Relaxed structures: P-4m2 Si3Ge(112) [diamond structure (110)] on P63mc AlN(11-20)

2 cells of Si3Ge(112) on 3 of AlN(11-20), with [1-10] along [1-100]; the film is strained by −1.8% and −3.8% in the plane and +1.7% along its normal. The learned potential PET-MAD placed the film on the substrate, for up to three pairs of terminations. DFT then relaxed up to 6 Å on each side of the interface, with the rest of the substrate held and the rest of the film rigid, and the same atoms of each slab alone.

The interface (Al72Ge24H8N72Si72), relaxed in r2SCAN+rVV10:
248
Lattice="0 5.3721 0 -14.9154 0 0 0 0 56" pbc="T T F"
N -11.808 0.896 7.183
N -6.837 0.896 7.183
N -1.865 0.896 7.183
N -14.293 4.478 7.184
N -9.321 4.478 7.184
N -4.349 4.478 7.184
Al -10.046 0.734 7.354
Al -5.074 0.734 7.354
Al -0.102 0.734 7.354
Al -12.53 4.64 7.351
Al -7.559 4.64 7.351
Al -2.587 4.64 7.351
N -14.324 1.79 8.704
Al -12.428 1.804 8.666
N -9.353 1.79 8.704
Al -7.456 1.804 8.666
N -4.381 1.79 8.704
Al -2.484 1.804 8.666
N -11.838 3.582 8.702
Al -9.943 3.568 8.665
N -6.867 3.582 8.702
Al -4.971 3.568 8.665
N -1.895 3.582 8.702
Al 0.001 3.568 8.665
N -11.853 0.905 10.259
Al -9.953 0.891 10.278
N -6.881 0.905 10.259
Al -4.981 0.891 10.278
N -1.909 0.905 10.259
Al -0.009 0.891 10.278
N -14.338 4.468 10.259
Al -12.438 4.482 10.277
N -9.366 4.468 10.259
Al -7.466 4.482 10.277
N -4.395 4.468 10.259
Al -2.494 4.482 10.277
N -14.333 1.79 11.812
Al -12.438 1.794 11.814
N -9.361 1.79 11.812
Al -7.466 1.794 11.814
N -4.39 1.79 11.812
Al -2.494 1.794 11.814
N -11.848 3.582 11.811
Al -9.952 3.579 11.813
N -6.876 3.582 11.811
Al -4.98 3.579 11.813
N -1.904 3.582 11.811
Al -0.009 3.579 11.813
N -11.849 0.895 13.36
Al -9.952 0.895 13.36
N -6.878 0.895 13.36
Al -4.98 0.895 13.36
N -1.906 0.895 13.36
Al -0.008 0.895 13.36
N -14.335 4.477 13.36
Al -12.438 4.477 13.36
N -9.364 4.477 13.36
Al -7.466 4.477 13.36
N -4.392 4.477 13.36
Al -2.494 4.477 13.36
N -14.335 1.791 14.911
Al -12.438 1.791 14.911
N -9.364 1.791 14.911
Al -7.466 1.791 14.911
N -4.392 1.791 14.911
Al -2.494 1.791 14.911
N -11.849 3.581 14.911
Al -9.952 3.581 14.911
N -6.878 3.581 14.911
Al -4.98 3.581 14.911
N -1.906 3.581 14.911
Al -0.008 3.581 14.911
N -11.849 0.895 16.462
Al -9.952 0.895 16.462
N -6.878 0.895 16.462
Al -4.98 0.895 16.462
N -1.906 0.895 16.462
Al -0.008 0.895 16.462
N -14.335 4.477 16.462
Al -12.438 4.477 16.462
N -9.364 4.477 16.462
Al -7.466 4.477 16.462
N -4.392 4.477 16.462
Al -2.494 4.477 16.462
N -14.335 1.791 18.012
Al -12.438 1.791 18.012
N -9.364 1.791 18.012
Al -7.466 1.791 18.012
N -4.392 1.791 18.012
Al -2.494 1.791 18.012
N -11.849 3.581 18.012
Al -9.952 3.581 18.012
N -6.878 3.581 18.012
Al -4.98 3.581 18.012
N -1.906 3.581 18.012
Al -0.008 3.581 18.012
Al -4.977 0.892 19.547
N -11.853 0.9 19.564
Al -9.95 0.889 19.553
N -6.88 0.891 19.551
N -1.899 0.907 19.588
Al -0.013 0.898 19.579
N -14.34 4.472 19.579
Al -12.442 4.482 19.558
N -9.36 4.475 19.553
Al -7.457 4.476 19.564
N -4.387 4.478 19.556
Al -2.495 4.48 19.593
N -4.391 1.801 21.047
Al -12.435 1.809 21.108
N -9.362 1.786 21.099
Al -7.463 1.793 21.095
N -11.847 3.595 21.11
Al -9.953 3.566 21.081
N -6.874 3.578 21.117
Al -4.961 3.588 21.125
Al -0.015 3.573 21.128
N -14.329 1.78 21.156
Al -2.506 1.798 21.16
N -1.905 3.606 21.196
N -11.816 0.941 22.649
Al -9.929 0.868 22.631
N -6.928 0.882 22.632
Al -5.013 0.944 22.625
N -9.388 4.45 22.618
Al -12.378 4.532 22.644
Al -7.498 4.475 22.649
N -4.409 4.55 22.646
Al -14.896 0.864 22.721
N -1.854 0.926 22.74
N -14.268 4.447 22.692
Al -2.524 4.53 22.771
N -4.407 1.984 23.93
Al -14.815 3.447 24.145
Al -7.442 1.737 24.222
Al -2.647 1.877 24.219
Al -9.842 3.578 24.221
N -7.04 3.571 24.247
Al -5.086 3.606 24.179
N -11.775 3.682 24.227
N -14.165 1.717 24.303
N -9.396 1.685 24.252
Al -12.273 1.849 24.251
N -1.743 3.601 24.353
Si -10.428 1.031 25.652
Si -8.029 4.235 25.72
Si -11.974 4.614 25.747
Ge -14.179 0.363 25.821
Si -1.409 4.392 25.964
Ge -6.608 0.675 26.196
Si -4.669 4.732 26.213
Si -2.837 0.717 26.29
Si -10.197 1.859 27.834
Ge -12.121 3.22 27.778
Si -14.014 1.749 27.87
Si -8.36 3.248 27.889
Si -0.907 3.188 27.936
Ge -4.708 3.264 28.051
Si -6.586 1.859 28.168
Si -2.793 1.925 28.195
Si -13.961 0.536 29.901
Ge -10.288 0.557 29.872
Si -12.154 4.478 29.875
Si -8.421 4.515 29.88
Si -0.876 4.52 29.894
Si -6.565 0.5 30.013
Ge -2.793 0.489 30.023
Si -4.707 4.536 30.008
Si -13.965 1.821 31.887
Si -6.508 1.821 31.887
Si -10.29 1.85 31.918
Si -2.833 1.85 31.918
Si -12.136 3.227 31.895
Ge -8.389 3.217 31.91
Si -4.678 3.227 31.895
Ge -0.932 3.217 31.91
Ge -13.992 0.531 33.881
Si -10.28 0.541 33.865
Ge -6.534 0.531 33.881
Si -2.822 0.541 33.865
Si -12.11 4.507 33.858
Si -8.434 4.536 33.888
Si -4.652 4.507 33.858
Si -0.977 4.536 33.888
Si -10.254 1.821 35.828
Si -2.796 1.821 35.828
Si -8.424 3.227 35.836
Si -0.967 3.227 35.836
Si -14.037 1.85 35.859
Si -6.579 1.85 35.859
Ge -12.136 3.217 35.852
Ge -4.678 3.217 35.852
Si -14.026 0.541 37.807
Ge -10.28 0.531 37.823
Si -6.569 0.541 37.807
Ge -2.822 0.531 37.823
Si -12.181 4.536 37.83
Si -8.398 4.507 37.799
Si -4.723 4.536 37.83
Si -0.941 4.507 37.799
Si -14 1.821 39.77
Si -6.543 1.821 39.77
Si -10.325 1.85 39.8
Si -2.867 1.85 39.8
Si -12.171 3.227 39.778
Ge -8.424 3.217 39.793
Si -4.713 3.227 39.778
Ge -0.967 3.217 39.793
Si -10.315 0.541 41.748
Si -2.857 0.541 41.748
Si -12.145 4.507 41.74
Si -4.687 4.507 41.74
Ge -14.026 0.531 41.764
Ge -6.569 0.531 41.764
Si -8.469 4.536 41.771
Si -1.012 4.536 41.771
Si -14.059 1.847 43.74
Si -10.275 1.831 43.699
Si -6.601 1.847 43.74
Si -2.817 1.831 43.699
Ge -12.16 3.217 43.728
Si -8.443 3.231 43.713
Ge -4.702 3.217 43.728
Si -0.985 3.231 43.713
Si -14.034 0.542 45.675
Ge -10.293 0.549 45.697
Si -6.577 0.542 45.675
Ge -2.835 0.549 45.697
Si -12.187 4.535 45.702
Si -8.413 4.514 45.67
Si -4.729 4.535 45.702
Si -0.956 4.514 45.67
Si -14.004 1.817 47.631
Si -6.547 1.817 47.631
Si -12.181 3.227 47.635
Si -4.724 3.227 47.635
Si -10.323 1.873 47.667
Si -2.865 1.873 47.667
Ge -8.416 3.217 47.653
Ge -0.959 3.217 47.653
H -13.993 0.907 48.814
H -10.322 0.949 48.839
H -6.535 0.907 48.814
H -2.865 0.949 48.839
H -12.214 4.123 48.83
H -4.757 4.123 48.83
H -8.384 4.17 48.857
H -0.926 4.17 48.857

The strained slab of P-4m2 Si3Ge(112) [diamond structure (110)] alone (Ge24H8Si72), relaxed in r2SCAN+rVV10:
104
Lattice="0 5.3721 0 -14.9154 0 0 0 0 38.4" pbc="T T F"
Ge -13.937 0.886 7.511
Ge -6.48 0.886 7.51
Si -10.162 0.779 7.753
Si -2.705 0.779 7.753
Si -8.273 5.042 8.489
Si -0.816 5.042 8.489
Si -12.095 5.095 8.451
Si -4.638 5.095 8.451
Si -10.161 1.89 9.832
Si -2.704 1.889 9.832
Si -13.934 1.771 9.852
Si -6.477 1.772 9.851
Ge -12.078 3.272 9.942
Ge -4.62 3.272 9.942
Si -8.284 3.257 9.972
Si -0.826 3.257 9.972
Si -13.909 0.58 11.892
Ge -10.181 0.618 11.875
Si -6.451 0.58 11.891
Ge -2.724 0.618 11.875
Si -12.061 4.565 11.943
Si -8.301 4.562 11.919
Si -4.604 4.566 11.943
Si -0.843 4.562 11.919
Si -13.88 1.856 13.87
Si -10.205 1.885 13.9
Si -6.422 1.856 13.87
Si -2.747 1.885 13.9
Si -12.05 3.262 13.878
Ge -8.304 3.252 13.893
Si -4.592 3.262 13.878
Ge -0.846 3.252 13.893
Si -10.194 0.576 15.848
Si -2.737 0.576 15.848
Si -12.024 4.542 15.841
Si -4.566 4.542 15.841
Ge -13.906 0.566 15.864
Ge -6.448 0.566 15.864
Si -8.349 4.571 15.871
Si -0.891 4.571 15.871
Si -13.951 1.885 17.842
Si -10.168 1.856 17.811
Si -6.493 1.885 17.842
Si -2.711 1.856 17.811
Ge -12.05 3.252 17.835
Si -8.339 3.262 17.819
Ge -4.593 3.252 17.835
Si -0.881 3.262 17.819
Si -13.941 0.576 19.79
Ge -10.195 0.566 19.805
Si -6.483 0.576 19.79
Ge -2.737 0.566 19.805
Si -8.313 4.542 19.782
Si -0.855 4.542 19.782
Si -12.095 4.571 19.812
Si -4.638 4.571 19.812
Si -13.915 1.856 21.753
Si -10.24 1.885 21.783
Si -6.457 1.856 21.753
Si -2.782 1.885 21.783
Si -12.085 3.262 21.76
Ge -8.339 3.252 21.776
Si -4.627 3.262 21.76
Ge -0.881 3.252 21.776
Ge -13.941 0.566 23.747
Si -10.229 0.576 23.731
Ge -6.483 0.566 23.747
Si -2.772 0.576 23.731
Si -12.059 4.542 23.723
Si -4.601 4.542 23.723
Si -8.384 4.571 23.754
Si -0.926 4.571 23.754
Si -13.973 1.882 25.723
Si -10.189 1.866 25.682
Si -6.516 1.882 25.723
Si -2.732 1.866 25.682
Ge -12.074 3.252 25.711
Si -8.358 3.266 25.696
Ge -4.616 3.252 25.711
Si -0.9 3.266 25.696
Si -13.949 0.577 27.658
Ge -10.207 0.584 27.68
Si -6.491 0.577 27.658
Ge -2.749 0.584 27.68
Si -8.328 4.549 27.653
Si -0.87 4.549 27.653
Si -12.102 4.57 27.685
Si -4.644 4.57 27.685
Si -13.919 1.852 29.614
Si -10.237 1.908 29.65
Si -6.461 1.852 29.614
Si -2.78 1.908 29.65
Si -12.096 3.262 29.618
Ge -8.331 3.252 29.636
Si -4.638 3.262 29.618
Ge -0.873 3.252 29.636
H -13.907 0.942 30.797
H -6.449 0.942 30.797
H -10.237 0.984 30.822
H -2.779 0.984 30.822
H -12.129 4.158 30.813
H -8.298 4.205 30.84
H -4.671 4.158 30.813
H -0.841 4.205 30.84
